Relaxed point defects in SrLaInSeS3 (Pmc21)

Each is one defect in a periodic cell, named by the atoms that it adds and removes. Nearby atoms may have rearranged, and its site needn't be the most stable one. Unless it was free, the lattice is the bulk crystal's, which may come from another functional.

One interstitial La atom (In8La9S24Se8Sr8, charge +3), relaxed in r2SCAN+rVV10:
57
Lattice="8.3496 -7.357 0 -8.3496 -7.357 0 0 0 -11.6618" pbc="T T T"
S -4.252 -10.896 -10.23
S 0.069 -10.908 -10.242
S 4.099 -10.906 -10.228
S 0.049 -3.54 -10.234
In -2.136 -9.231 -9.604
In 2.075 -9.194 -9.603
In -2.084 -1.902 -9.626
In 2.073 -1.959 -9.514
Se -4.222 -7.482 -8.973
Se 0.001 -0.138 -8.99
Se 0.004 -7.491 -8.94
Se 4.136 -7.489 -8.932
La -0.072 -12.171 -7.682
La -4.15 -4.799 -7.634
La 0.009 -4.789 -7.495
La 4.125 -4.791 -7.494
S -2.104 -10.183 -7.285
S -2.101 -2.819 -7.285
S 2.068 -2.824 -7.157
S 2.049 -10.239 -7.014
S -6.285 -6.362 -6.306
S -2.132 -6.256 -6.177
S 2.07 -6.338 -6.183
S 6.274 -6.253 -6.17
Sr -4.17 -8.484 -5.978
Sr -0.04 -1.12 -5.985
Sr -0.092 -8.395 -5.935
Sr 4.225 -8.407 -5.933
La 2.014 -11.738 -4.465
S 0.12 -3.693 -4.379
S 3.999 -3.702 -4.375
S -3.751 -3.485 -4.293
S -0.535 -10.772 -4.244
In 2.066 -5.452 -3.778
In -1.812 -5.265 -3.841
In 5.942 -5.257 -3.841
Se -3.826 -7.372 -3.153
Se 8.055 -7.328 -3.17
Se 0.006 -7.203 -3.091
Se 4.149 -7.21 -3.098
In -6.233 -7.09 -2.593
S 2.088 -12.018 -1.582
La -4.146 -10.008 -1.57
La 4.227 -9.863 -1.553
La -0.041 -2.639 -1.584
La -0.075 -9.857 -1.512
S -2.112 -11.939 -1.363
S -2.084 -4.565 -1.373
S 2.077 -4.53 -1.367
S 2.085 -8.379 -0.373
S -6.261 -8.307 -0.395
S 6.273 -8.351 -0.315
S -2.118 -8.345 -0.295
Sr -0.075 -13.529 -0.022
Sr -4.103 -6.159 0.001
Sr 0.03 -6.206 -0.047
Sr 4.13 -6.218 -0.041

One interstitial La atom (In8La9S24Se8Sr8, charge +2, atomic moments summing to 0.6 μB), loosely relaxed in r2SCAN+rVV10:
57
Lattice="8.3496 -7.357 0 -8.3496 -7.357 0 0 0 -11.6618" pbc="T T T"
S -4.215 -10.887 -10.215
S 0.031 -10.879 -10.214
S 4.114 -10.875 -10.218
S 0.016 -3.536 -10.212
In -2.101 -9.187 -9.608
In 2.068 -9.239 -9.595
In 6.24 -9.179 -9.601
In 2.072 -1.921 -9.593
Se -4.202 -7.448 -9.029
Se -0.01 -0.09 -9.022
Se 0.027 -7.467 -8.9
Se 4.104 -7.467 -8.9
La -0.04 -12.14 -7.611
La -4.166 -4.787 -7.621
La 0.017 -4.762 -7.49
La 4.125 -4.764 -7.484
S -2.095 -10.158 -7.277
S -2.117 -2.802 -7.276
S 2.073 -2.778 -7.207
S 2.075 -10.279 -6.993
S -6.277 -6.456 -6.375
S 2.072 -6.294 -6.151
S -2.097 -6.243 -6.18
S 6.246 -6.246 -6.182
Sr -4.113 -8.452 -6.018
Sr -0.091 -1.101 -6.017
Sr -0.033 -8.425 -5.903
Sr 4.178 -8.42 -5.898
S 4.037 -3.651 -4.354
S -0.372 -10.879 -4.292
S 0.115 -3.651 -4.348
S -3.825 -3.511 -4.28
La 2.08 -12.191 -4.149
In -2.368 -12.568 -3.86
In -1.832 -5.207 -3.857
In 2.075 -5.43 -3.737
In -6.278 -8.249 -3.177
Se -3.991 -7.176 -3.159
Se 8.135 -7.18 -3.158
Se -0.014 -7.161 -3.094
Se 4.159 -7.158 -3.09
La -4.124 -9.996 -1.499
La -0.026 -9.816 -1.544
La 4.174 -9.813 -1.538
La -0.091 -2.638 -1.492
S -2.077 -11.911 -1.375
S 2.075 -11.771 -1.396
S -2.131 -4.56 -1.371
S 2.069 -4.517 -1.34
S -6.278 -8.323 -0.44
S -2.116 -8.307 -0.314
S 2.074 -8.289 -0.315
S 6.263 -8.304 -0.308
Sr 0.02 -13.505 -0.113
Sr -4.224 -6.151 -0.116
Sr -0.005 -6.185 -0.016
Sr 4.149 -6.182 -0.017

One interstitial In atom (In9La8S24Se8Sr8, charge +3), loosely relaxed in r2SCAN+rVV10:
57
Lattice="8.3496 -7.357 0 -8.3496 -7.357 0 0 0 -11.6618" pbc="T T T"
S -4.236 -10.885 -10.225
S 0.071 -10.928 -10.218
S 4.08 -10.929 -10.22
S 0.031 -3.533 -10.224
In -2.108 -9.228 -9.603
In 2.069 -9.236 -9.621
In -2.104 -1.874 -9.606
In 2.065 -1.903 -9.612
Se 0.014 -7.48 -8.94
Se 4.117 -7.476 -8.943
Se -4.26 -7.446 -8.931
Se 0.036 -0.086 -8.928
La -4.165 -4.784 -7.551
La -0.045 -12.136 -7.547
La 0.01 -4.776 -7.5
La 4.126 -4.773 -7.505
S -2.104 -10.165 -7.274
S -2.11 -2.809 -7.276
S 2.067 -2.772 -7.21
S 2.074 -10.212 -7.049
S -2.125 -6.266 -6.167
S 2.072 -6.31 -6.18
S 6.266 -6.26 -6.166
Sr -0.056 -1.131 -5.954
Sr -4.155 -8.492 -5.949
Sr -0.056 -8.388 -5.945
Sr 4.201 -8.384 -5.947
S -6.274 -6.237 -5.85
In 2.078 -11.472 -4.505
S -0.276 -10.902 -4.378
S 0.053 -3.729 -4.375
S 4.088 -3.732 -4.372
S -3.917 -3.543 -4.368
In -1.85 -5.375 -3.809
In 2.069 -5.423 -3.792
In 5.986 -5.381 -3.807
Se -3.827 -7.434 -3.097
Se 7.967 -7.43 -3.099
Se 0.019 -7.235 -3.099
Se 4.112 -7.235 -3.099
In -6.278 -6.941 -2.977
S 2.073 -12.032 -1.762
La -0.06 -9.876 -1.584
La 4.2 -9.88 -1.569
La -4.174 -10.008 -1.541
La -0.04 -2.652 -1.543
S -2.083 -11.933 -1.403
S -2.127 -4.577 -1.4
S 2.069 -4.564 -1.376
S -6.279 -8.256 -0.486
S 2.071 -8.397 -0.374
S -2.104 -8.36 -0.286
S 6.25 -8.356 -0.288
Sr 4.14 -6.216 -0.05
Sr -0.054 -13.544 -0.016
Sr -4.15 -6.192 -0.019
Sr 0.004 -6.218 -0.048

One interstitial In atom (In9La8S24Se8Sr8, charge +1), loosely relaxed in r2SCAN+rVV10:
57
Lattice="8.3496 -7.357 0 -8.3496 -7.357 0 0 0 -11.6618" pbc="T T T"
S -0.324 -10.996 -10.194
S -3.847 -3.639 -10.191
S 0.077 -3.612 -10.15
S -4.247 -10.968 -10.143
In 2.09 -11.886 -9.955
In -2.269 -9.321 -9.566
In -1.903 -1.963 -9.564
In 2.088 -1.941 -9.592
In 2.083 -8.465 -9.284
Se -4.162 -7.524 -8.896
Se -0.202 -7.354 -8.858
Se 4.37 -7.358 -8.857
Se -0.017 -0.164 -8.898
La -0.038 -12.194 -7.412
S 2.083 -10.111 -7.386
La -4.144 -4.837 -7.405
La 0.003 -4.754 -7.346
La 4.162 -4.758 -7.342
S 2.084 -2.794 -7.156
S -2.087 -10.18 -7.139
S -2.099 -2.82 -7.137
S -2.081 -6.371 -6.096
S 2.083 -6.393 -6.133
S 6.257 -6.372 -6.095
S -6.269 -6.325 -6.137
Sr -4.186 -8.502 -5.835
Sr -0.007 -8.532 -5.817
Sr 4.175 -8.528 -5.818
Sr 0.007 -1.145 -5.834
S 0.064 -11.153 -4.287
S -4.241 -3.796 -4.294
S 0.016 -3.806 -4.333
S 4.161 -3.804 -4.338
In -2.095 -12.814 -3.743
In 2.087 -12.835 -3.731
In -2.08 -5.463 -3.742
In 2.089 -5.493 -3.733
Se 0.021 -14.598 -3.066
Se -4.197 -7.246 -3.069
Se 0.018 -7.288 -3.04
Se 4.156 -7.289 -3.04
La -4.193 -9.926 -1.625
La -0.003 -9.94 -1.552
La 4.181 -9.942 -1.552
La 0.025 -2.567 -1.621
S -2.106 -11.907 -1.386
S 2.09 -4.568 -1.354
S -2.065 -4.549 -1.387
S 2.091 -11.926 -1.17
S -6.254 -8.373 -0.312
S -2.077 -8.414 -0.306
S 6.261 -8.416 -0.307
Sr -0.096 -13.667 -0.07
S 2.092 -8.415 -0.117
Sr -4.07 -6.309 -0.069
Sr -0.01 -6.218 -0.047
Sr 4.191 -6.215 -0.044

One interstitial In atom (In9La8S24Se8Sr8, charge +2, atomic moments summing to 0.5 μB), loosely relaxed in r2SCAN+rVV10:
57
Lattice="8.3496 -7.357 0 -8.3496 -7.357 0 0 0 -11.6618" pbc="T T T"
S 2.091 -8.658 -11.527
S -0.426 -11.13 -10.177
In 2.088 -11.038 -10.217
S -3.75 -3.776 -10.168
S 0.105 -3.652 -10.156
S 4.071 -3.657 -10.151
In -2.355 -9.358 -9.587
In -1.821 -2.001 -9.585
In 2.092 -1.972 -9.58
In 2.09 -7.995 -8.967
Se -4.213 -7.52 -8.883
Se -0.335 -7.319 -8.862
Se 4.509 -7.317 -8.859
Se 0.039 -0.164 -8.885
S 2.085 -10.049 -7.474
La -0.026 -12.196 -7.434
La -4.155 -4.835 -7.421
La -0.019 -4.735 -7.319
La 4.187 -4.738 -7.317
S -2.079 -10.165 -7.16
S -2.1 -2.804 -7.159
S 2.083 -2.812 -7.144
S 2.084 -6.439 -6.19
S -6.268 -6.329 -6.165
S -2.096 -6.37 -6.082
S 6.275 -6.371 -6.081
Sr -4.193 -8.509 -5.83
Sr -0.032 -8.544 -5.802
Sr 4.204 -8.538 -5.803
Sr 0.015 -1.154 -5.824
S 0.063 -11.163 -4.323
S -4.24 -3.805 -4.328
S 0.033 -3.839 -4.332
S 4.145 -3.839 -4.337
In 2.086 -12.853 -3.76
In -2.083 -12.85 -3.733
In -2.092 -5.497 -3.732
In 2.088 -5.491 -3.744
Se 0.028 -14.611 -3.056
Se -4.206 -7.261 -3.058
Se 0.048 -7.312 -3.032
Se 4.121 -7.314 -3.031
La -4.207 -9.957 -1.625
La -0.048 -9.968 -1.628
La 4.224 -9.966 -1.631
La 0.038 -2.597 -1.621
S -2.105 -11.94 -1.39
S -2.07 -4.582 -1.39
S 2.089 -4.624 -1.338
S 2.091 -11.907 -1.214
S -6.255 -8.423 -0.308
S -2.093 -8.448 -0.303
S 6.274 -8.449 -0.301
Sr -0.027 -6.268 -0.062
Sr 4.206 -6.267 -0.059
Sr -0.033 -13.683 -0.043
Sr -4.135 -6.326 -0.042

S in place of one Sr atom (In8La8S25Se8Sr7, charge +2, atomic moments summing to 1.3 μB), loosely relaxed in r2SCAN+rVV10:
56
Lattice="8.3496 -7.357 0 -8.3496 -7.357 0 0 0 -11.6618" pbc="T T T"
S 0.187 -13.223 -10.766
S 4.152 -10.956 -10.171
S -0.02 -3.599 -10.197
S 0.043 -11.311 -10.128
S -4.108 -10.973 -10.145
In -2.166 -2.087 -9.743
In 2.176 -2.134 -9.739
In 2.33 -9.056 -9.532
In -2.352 -9.003 -9.503
Se -0.03 -14.591 -9.071
Se -0.003 -7.553 -8.944
Se -4.37 -7.4 -8.882
Se 4.333 -7.424 -8.912
La -0.007 -4.832 -7.457
La -4.167 -4.77 -7.375
La 4.165 -4.774 -7.386
S -2.087 -10.132 -7.25
S 2.083 -10.147 -7.254
S -2.025 -2.746 -7.283
S 2.019 -2.748 -7.281
La -0.014 -12.101 -7.183
S 2.086 -6.354 -6.185
S -2.087 -6.349 -6.163
S -6.312 -6.402 -6.067
S 6.281 -6.388 -6.118
Sr -4.178 -8.502 -5.863
Sr 0.003 -8.478 -5.866
Sr 4.175 -8.497 -5.881
Sr -0.019 -1.228 -5.719
S 0.001 -11.139 -4.367
S -4.139 -3.784 -4.418
S 4.134 -3.787 -4.414
S 0.018 -3.816 -4.333
In -2.07 -5.47 -3.751
In 2.071 -5.476 -3.756
In -2.167 -12.794 -3.74
In 2.136 -12.763 -3.712
Se -4.193 -7.263 -3.089
Se -0.02 -7.281 -3.081
Se 4.131 -7.253 -3.106
Se -0.072 -14.555 -2.96
La -4.184 -9.942 -1.652
La 4.178 -9.923 -1.67
La -0.007 -9.988 -1.646
La 0.017 -2.597 -1.547
S -2.084 -11.887 -1.396
S 2.093 -11.856 -1.391
S -2.116 -4.572 -1.366
S 2.108 -4.588 -1.358
S 6.301 -8.366 -0.373
S -6.259 -8.42 -0.319
S -2.087 -8.423 -0.257
S 2.08 -8.418 -0.274
Sr -0.007 -6.26 -0.08
Sr -4.28 -6.23 -0.068
Sr 4.266 -6.227 -0.067

S in place of one Sr atom (In8La8S25Se8Sr7, charge +4), loosely relaxed in r2SCAN+rVV10:
56
Lattice="8.3496 -7.357 0 -8.3496 -7.357 0 0 0 -11.6618" pbc="T T T"
S 0.596 -13.396 -10.839
S -0.125 -11.585 -10.376
S 4.25 -10.859 -10.262
S -0.044 -3.628 -10.199
S -4.113 -10.972 -10.141
In 2.187 -2.161 -9.692
In -2.108 -2.109 -9.573
In -2.366 -8.973 -9.525
In 2.349 -8.975 -9.544
Se -0.018 -0.021 -9.187
Se 0.006 -7.551 -8.951
Se -4.354 -7.373 -8.91
Se 4.397 -7.426 -8.933
La 0.021 -4.864 -7.468
La -4.142 -4.756 -7.443
La 4.162 -4.764 -7.426
La -0.022 -12.139 -7.327
S -2.06 -10.152 -7.299
S 2.068 -10.185 -7.343
S 2.007 -2.752 -7.259
S -1.983 -2.753 -7.168
S 2.087 -6.35 -6.173
S -2.071 -6.322 -6.165
S -6.317 -6.384 -6.12
S 6.335 -6.395 -6.042
Sr -4.153 -8.465 -5.93
Sr 0.009 -8.506 -5.894
Sr 4.158 -8.461 -5.912
Sr 0.039 -1.212 -5.659
S -4.073 -3.706 -4.475
S 4.015 -3.721 -4.485
S 0.009 -11.2 -4.419
S 0.022 -3.749 -4.234
In 2.33 -12.564 -3.92
In -2.365 -12.523 -3.864
In 2.037 -5.516 -3.75
In -2.022 -5.504 -3.745
Se -4.215 -7.219 -3.152
Se -0.01 -7.289 -3.103
Se 4.213 -7.241 -3.104
La -0.038 -9.993 -1.683
La 4.117 -9.962 -1.726
La -4.215 -9.863 -1.723
S 2.031 -11.967 -1.521
S -2.202 -11.757 -1.501
Se 7.783 -7.13 -1.417
S -2.156 -4.583 -1.374
S 2.147 -4.621 -1.361
La 0.049 -2.765 -1.429
S 6.293 -8.331 -0.39
S -6.202 -8.483 -0.287
S 2.085 -8.453 -0.306
S -2.091 -8.427 -0.281
Sr -0.016 -6.313 -0.083
Sr -4.266 -6.232 -0.094
Sr 4.234 -6.161 -0.068

S in place of one Sr atom (In8La8S25Se8Sr7, charge -2), loosely relaxed in r2SCAN+rVV10:
56
Lattice="8.3496 -7.357 0 -8.3496 -7.357 0 0 0 -11.6618" pbc="T T T"
S -0.005 -10.587 -10.206
S 0.002 -3.705 -10.174
S -4.129 -10.977 -10.123
S 4.134 -10.974 -10.126
S 0.009 -13.311 -10.044
In -2.165 -2.067 -9.663
In 2.169 -2.073 -9.667
In 2.097 -9.153 -9.587
In -2.098 -9.15 -9.586
Se -4.193 -7.464 -8.888
Se 4.191 -7.465 -8.889
Se -0.001 -7.356 -8.896
Se 0.005 -0.515 -8.911
La -0.001 -12.167 -7.59
La -4.201 -4.804 -7.399
La -0.003 -4.786 -7.401
La 4.196 -4.806 -7.393
S -2.081 -10.155 -7.202
S 2.077 -10.155 -7.205
S -2.096 -2.838 -7.181
S 2.092 -2.84 -7.183
S -2.083 -6.363 -6.12
S 2.083 -6.364 -6.12
S -6.294 -6.347 -6.142
S 6.297 -6.349 -6.146
Sr -4.185 -8.504 -5.888
Sr 0 -8.532 -5.867
Sr 4.184 -8.504 -5.887
Sr 0.001 -1.166 -5.787
S -4.163 -3.781 -4.396
S 4.165 -3.783 -4.397
S 0.003 -11.112 -4.301
S 0.003 -3.794 -4.299
In -2.015 -12.798 -3.733
In 2.021 -12.799 -3.728
In -2.08 -5.465 -3.728
In 2.085 -5.47 -3.727
Se -0.001 -14.608 -3.063
Se -0.001 -7.291 -3.087
Se -4.201 -7.237 -3.117
Se 4.201 -7.239 -3.116
La -4.164 -9.92 -1.679
La 4.162 -9.92 -1.675
La -0.004 -9.994 -1.493
La -0.003 -2.474 -1.516
S -2.111 -11.861 -1.389
S 2.106 -11.863 -1.381
S -2.112 -4.558 -1.356
S 2.11 -4.559 -1.357
S -6.208 -8.454 -0.322
S 6.213 -8.45 -0.318
S -2.155 -8.3 -0.333
S 2.157 -8.301 -0.331
Sr -0.001 -6.239 -0.081
Sr -4.336 -6.214 -0.023
Sr 4.337 -6.213 -0.024

S in place of one Sr atom (In8La8S25Se8Sr7, charge +3, atomic moments summing to 0.6 μB), loosely relaxed in r2SCAN+rVV10:
56
Lattice="8.3496 -7.357 0 -8.3496 -7.357 0 0 0 -11.6618" pbc="T T T"
S 0.458 -13.284 -10.741
S 4.296 -10.844 -10.251
S 0.008 -11.4 -10.197
S -0.077 -3.584 -10.207
S -4.13 -10.984 -10.118
In 2.184 -2.138 -9.703
In -2.067 -2.067 -9.572
In -2.363 -8.965 -9.493
In 2.377 -8.987 -9.538
Se -0.047 -14.658 -9.085
Se 4.458 -7.411 -8.965
Se 0.025 -7.542 -8.924
Se -4.361 -7.354 -8.877
La -4.121 -4.753 -7.415
La 0.02 -4.824 -7.439
La 4.161 -4.74 -7.389
S 2.107 -10.169 -7.323
S -2.062 -10.137 -7.268
S 2.006 -2.725 -7.253
La -0.007 -12.134 -7.227
S -1.982 -2.753 -7.143
S 2.104 -6.359 -6.235
S -2.072 -6.338 -6.154
S -6.31 -6.394 -6.044
S 6.295 -6.374 -6.043
Sr -4.162 -8.478 -5.888
Sr 0.028 -8.503 -5.874
Sr 4.184 -8.465 -5.919
Sr -0.019 -1.204 -5.526
S -4.033 -3.708 -4.461
S 0.016 -11.185 -4.373
S 4.053 -3.745 -4.434
S 0.042 -3.864 -4.305
In 2.323 -12.512 -3.86
In 2.005 -5.524 -3.769
In 5.966 -5.336 -3.756
In -2.041 -5.581 -3.712
Se -0.039 -7.347 -3.071
Se -4.25 -7.238 -3.106
Se 3.998 -7.247 -3.142
Se 7.676 -7.428 -2.493
La -4.224 -9.887 -1.657
La 4.186 -9.912 -1.725
La -0.028 -10.041 -1.64
S 2.115 -11.88 -1.471
La 0.05 -2.789 -1.503
S -2.17 -11.825 -1.429
S -2.16 -4.603 -1.368
S 2.146 -4.638 -1.338
S 6.432 -8.182 -0.775
S -6.294 -8.452 -0.285
S -2.096 -8.439 -0.255
S 2.1 -8.447 -0.29
Sr -0.018 -6.315 -0.063
Sr -4.307 -6.238 -0.074
Sr 4.26 -6.194 -0.089

S in place of one Sr atom (In8La8S25Se8Sr7, charge +1, atomic moments summing to 0.6 μB), loosely relaxed in r2SCAN+rVV10:
56
Lattice="8.3496 -7.357 0 -8.3496 -7.357 0 0 0 -11.6618" pbc="T T T"
S 0.206 -13.189 -10.766
S -0.003 -3.611 -10.189
S 0.039 -11.275 -10.125
S -4.092 -10.992 -10.141
S 4.086 -11.002 -10.138
In -2.224 -2.15 -9.746
In 2.201 -2.157 -9.735
In -2.343 -9.017 -9.516
In 2.308 -9.048 -9.521
Se -0.054 -14.553 -9.083
Se -0.01 -7.544 -8.947
Se -4.34 -7.41 -8.891
Se 4.304 -7.421 -8.898
La -0.004 -4.825 -7.452
La -4.17 -4.773 -7.371
La 4.169 -4.782 -7.379
S 2.03 -2.755 -7.28
S -2.026 -2.739 -7.288
La -0.004 -12.085 -7.175
S -2.087 -10.125 -7.249
S 2.083 -10.127 -7.235
S -2.08 -6.349 -6.167
S 2.08 -6.349 -6.168
S -6.279 -6.372 -6.131
S 6.28 -6.372 -6.123
Sr -4.182 -8.502 -5.869
Sr 0 -8.475 -5.857
Sr 4.185 -8.5 -5.869
Sr 0.006 -1.198 -5.735
S -0.001 -11.131 -4.365
S -4.157 -3.795 -4.413
S 4.16 -3.796 -4.413
S 0.004 -3.817 -4.345
In -2.081 -5.45 -3.753
In 2.077 -5.447 -3.755
In -2.08 -12.871 -3.695
In 2.065 -12.88 -3.703
Se -4.165 -7.263 -3.097
Se -0.012 -7.274 -3.081
Se 4.139 -7.261 -3.099
Se -0.009 -14.597 -3.037
La -0.01 -9.988 -1.654
La -4.181 -9.938 -1.676
La 4.175 -9.933 -1.679
La -0.011 -2.493 -1.557
S -2.098 -11.867 -1.392
S 2.091 -11.862 -1.407
S -2.103 -4.555 -1.363
S 2.088 -4.55 -1.363
S -6.238 -8.423 -0.294
S -2.082 -8.419 -0.267
S 2.076 -8.421 -0.271
S 6.227 -8.412 -0.301
Sr -4.275 -6.227 -0.072
Sr -0.003 -6.245 -0.091
Sr 4.263 -6.227 -0.074

S in place of one Sr atom (In8La8S25Se8Sr7, charge +5, atomic moments summing to 0.7 μB), loosely relaxed in r2SCAN+rVV10:
56
Lattice="8.3496 -7.357 0 -8.3496 -7.357 0 0 0 -11.6618" pbc="T T T"
S 0.714 -13.261 -10.621
S -0.14 -11.5 -10.28
S 4.227 -10.857 -10.292
S -4.179 -10.925 -10.228
S -0.069 -3.575 -10.243
In 2.118 -2.11 -9.72
In -2.138 -2.115 -9.594
In -2.384 -8.968 -9.513
In 2.317 -9 -9.541
Se 8.333 -7.349 -9.125
Se 4.389 -7.453 -8.954
Se -0.01 -7.558 -8.949
Se -4.399 -7.393 -8.945
La 0.012 -4.866 -7.476
La -4.15 -4.773 -7.453
La 4.151 -4.772 -7.471
La -0.02 -12.123 -7.261
S -2.09 -10.159 -7.302
S 2.08 -10.184 -7.327
S 2.018 -2.776 -7.285
S -2.004 -2.77 -7.193
S 2.1 -6.354 -6.194
S -2.088 -6.342 -6.188
S -6.305 -6.392 -6.094
S 6.31 -6.415 -6.081
Sr -4.165 -8.484 -5.917
Sr 0.002 -8.5 -5.899
Sr 4.154 -8.478 -5.904
Sr 0.039 -1.219 -5.739
S -0.027 -11.201 -4.392
S -4.066 -3.726 -4.446
S 4.029 -3.725 -4.422
S 0.023 -3.765 -4.299
In -2.368 -12.555 -3.92
In 2.351 -12.598 -3.898
In -2.044 -5.522 -3.767
In 2.048 -5.537 -3.77
Se -4.194 -7.255 -3.118
Se -0.01 -7.277 -3.102
Se 4.212 -7.257 -3.091
La -0.006 -9.965 -1.7
La 4.119 -9.959 -1.709
La -4.193 -9.92 -1.656
La 0.035 -2.807 -1.565
S -2.068 -11.972 -1.473
S 2.02 -11.978 -1.51
S -2.153 -4.576 -1.379
S 2.121 -4.629 -1.362
Se -0.385 -14.235 -1.224
S -6.322 -8.429 -0.395
S 6.461 -8.232 -0.435
S -2.083 -8.479 -0.292
S 2.076 -8.454 -0.311
Sr -0.034 -6.316 -0.068
Sr -4.263 -6.234 -0.106
Sr 4.188 -6.205 -0.056

S in place of one Sr atom (In8La8S25Se8Sr7, charge -1, atomic moments summing to 0.7 μB), loosely relaxed in r2SCAN+rVV10:
56
Lattice="8.3496 -7.357 0 -8.3496 -7.357 0 0 0 -11.6618" pbc="T T T"
S 3.997 -11.031 -10.172
S -0.049 -3.576 -10.164
S -4.132 -11.023 -10.142
S -0.049 -10.823 -10.149
In -2.374 -2.175 -9.754
In 2.191 -2.089 -9.688
In -2.079 -9.27 -9.596
In 1.972 -9.187 -9.575
S 1.734 -13.146 -9.528
Se -8.126 -7.308 -9.058
Se -4.123 -7.533 -8.892
Se 4.128 -7.49 -8.925
Se -0.044 -7.393 -8.915
La 0.009 -12.096 -7.387
La -4.294 -4.826 -7.437
La -0.037 -4.79 -7.414
La 4.161 -4.824 -7.413
S -2.095 -2.746 -7.309
S -2.123 -10.157 -7.182
S 2.063 -10.096 -7.161
S 2.058 -2.801 -7.246
S 6.269 -6.363 -6.174
S -6.29 -6.353 -6.06
S -2.134 -6.326 -6.148
S 2.052 -6.349 -6.148
Sr -4.203 -8.512 -5.856
Sr -0.045 -8.48 -5.854
Sr 4.17 -8.494 -5.885
Sr -0.003 -1.133 -5.854
S -4.152 -3.774 -4.402
S -0.038 -3.774 -4.354
S 4.125 -3.806 -4.407
S -0.037 -11.132 -4.35
In 2.028 -5.462 -3.755
In 2.011 -12.855 -3.688
In -2.073 -12.827 -3.744
In -2.107 -5.443 -3.745
Se -0.063 -14.643 -3.08
Se -4.191 -7.261 -3.087
Se -0.049 -7.289 -3.073
Se 4.14 -7.247 -3.115
La -4.19 -9.951 -1.679
La 4.125 -9.93 -1.689
La -0.041 -10.041 -1.526
La -0.029 -2.48 -1.533
S -2.142 -11.908 -1.393
S 2.077 -11.891 -1.394
S 2.055 -4.56 -1.376
S -2.138 -4.542 -1.353
S -6.229 -8.463 -0.313
S -2.14 -8.372 -0.31
S 2.069 -8.356 -0.32
S 6.195 -8.413 -0.279
Sr -0.044 -6.224 -0.083
Sr 4.232 -6.235 -0.056
Sr -4.335 -6.257 -0.047

S in place of one La atom (In8La7S25Se8Sr8, charge +1), loosely relaxed in r2SCAN+rVV10:
56
Lattice="8.3496 -7.357 0 -8.3496 -7.357 0 0 0 -11.6618" pbc="T T T"
Sr 0.005 -13.459 -11.648
S 0.012 -10.811 -10.3
S -4.125 -10.966 -10.2
S 4.134 -10.962 -10.199
S 0.007 -3.412 -10.132
In -1.98 -9.292 -9.569
In 1.999 -9.286 -9.571
In -2.293 -2.043 -9.617
In 2.305 -2.043 -9.621
Se -4.235 -7.454 -8.895
Se 4.232 -7.457 -8.9
Se 0 -7.385 -8.937
Se -0.006 -0.022 -8.784
La -4.27 -4.778 -7.478
La 4.268 -4.776 -7.478
La -0.001 -4.835 -7.398
S -0.006 -13.091 -7.269
S -2.071 -10.21 -7.231
S 2.075 -10.207 -7.234
S -2.111 -2.834 -7.201
S 2.109 -2.83 -7.202
S -6.62 -6.284 -6.165
S -2.122 -6.336 -6.153
S 2.13 -6.333 -6.152
S 6.611 -6.291 -6.153
Sr -4.097 -8.558 -5.945
Sr 0.005 -8.63 -5.934
Sr 4.105 -8.559 -5.943
Sr 0.003 -1.338 -5.732
S -4.269 -3.808 -4.373
S 4.277 -3.802 -4.371
S 0.008 -3.819 -4.297
S 0.009 -11.056 -4.152
In -2.117 -5.484 -3.765
In 2.121 -5.486 -3.762
In -1.989 -12.653 -3.625
In 1.997 -12.658 -3.622
Se -4.339 -7.215 -3.201
Se 4.334 -7.216 -3.198
Se -0.003 -7.219 -3.106
Se 0.001 -14.56 -3.032
La -4.18 -9.865 -1.628
La 4.183 -9.864 -1.631
La 0.001 -2.524 -1.564
La 0.006 -9.824 -1.484
S -2.111 -4.508 -1.39
S 2.113 -4.509 -1.388
S -2.113 -11.826 -1.255
S 2.121 -11.828 -1.253
S -2.156 -8.287 -0.293
S 2.165 -8.281 -0.297
S -6.284 -8.319 -0.248
S 6.292 -8.321 -0.241
Sr 0.003 -6.154 -0.054
Sr -4.181 -6.189 -0.037
Sr 4.193 -6.189 -0.04

S in place of one La atom (In8La7S25Se8Sr8, charge -1), loosely relaxed in r2SCAN+rVV10:
56
Lattice="8.3496 -7.357 0 -8.3496 -7.357 0 0 0 -11.6618" pbc="T T T"
Sr 0.03 -13.517 -11.647
S 0.047 -10.847 -10.291
S -4.096 -10.992 -10.232
S 4.184 -10.96 -10.19
S 0.053 -3.48 -10.134
In 6.118 -9.315 -9.58
In 2.324 -2.093 -9.617
In -1.952 -9.308 -9.53
In 2.045 -9.332 -9.54
Se -4.202 -7.5 -8.909
Se 4.116 -7.475 -8.938
Se 0.007 -7.404 -8.911
Se 8.095 -7.435 -8.806
S -1.077 -12.944 -7.793
La 4.244 -4.806 -7.504
La -4.334 -4.853 -7.395
La -0.019 -4.801 -7.385
S -2.143 -10.163 -7.171
S 2.072 -10.212 -7.193
S -2.123 -2.852 -7.178
S 2.102 -2.818 -7.203
S -6.241 -6.424 -6.052
S -2.08 -6.356 -6.122
S 6.257 -6.373 -6.089
S 2.104 -6.332 -6.143
Sr -0.002 -8.652 -5.919
Sr 4.105 -8.558 -5.943
Sr -4.155 -8.501 -5.824
Sr 0.048 -1.128 -5.821
S -4.136 -3.774 -4.317
S 4.239 -3.777 -4.3
S 0.043 -3.75 -4.329
S 0.018 -11.086 -4.161
In 2.094 -12.785 -3.78
In 2.137 -5.45 -3.768
In -1.966 -12.66 -3.656
In -2.051 -5.475 -3.744
Se 4.31 -7.22 -3.179
Se 0.054 -7.231 -3.091
Se -0.006 -14.592 -3.023
Se -4.121 -7.262 -3.014
La -4.136 -9.88 -1.578
La 4.202 -9.913 -1.629
La 0.021 -2.538 -1.591
La 0.038 -9.878 -1.512
S 2.136 -11.919 -1.364
S -2.049 -4.53 -1.352
S 2.125 -4.526 -1.366
S -2.077 -11.872 -1.258
S 6.287 -8.373 -0.305
S 2.163 -8.344 -0.303
S -6.271 -8.345 -0.221
S -2.079 -8.327 -0.244
Sr 4.21 -6.238 -0.072
Sr -4.143 -6.205 -0.014
Sr 0.047 -6.181 -0.028
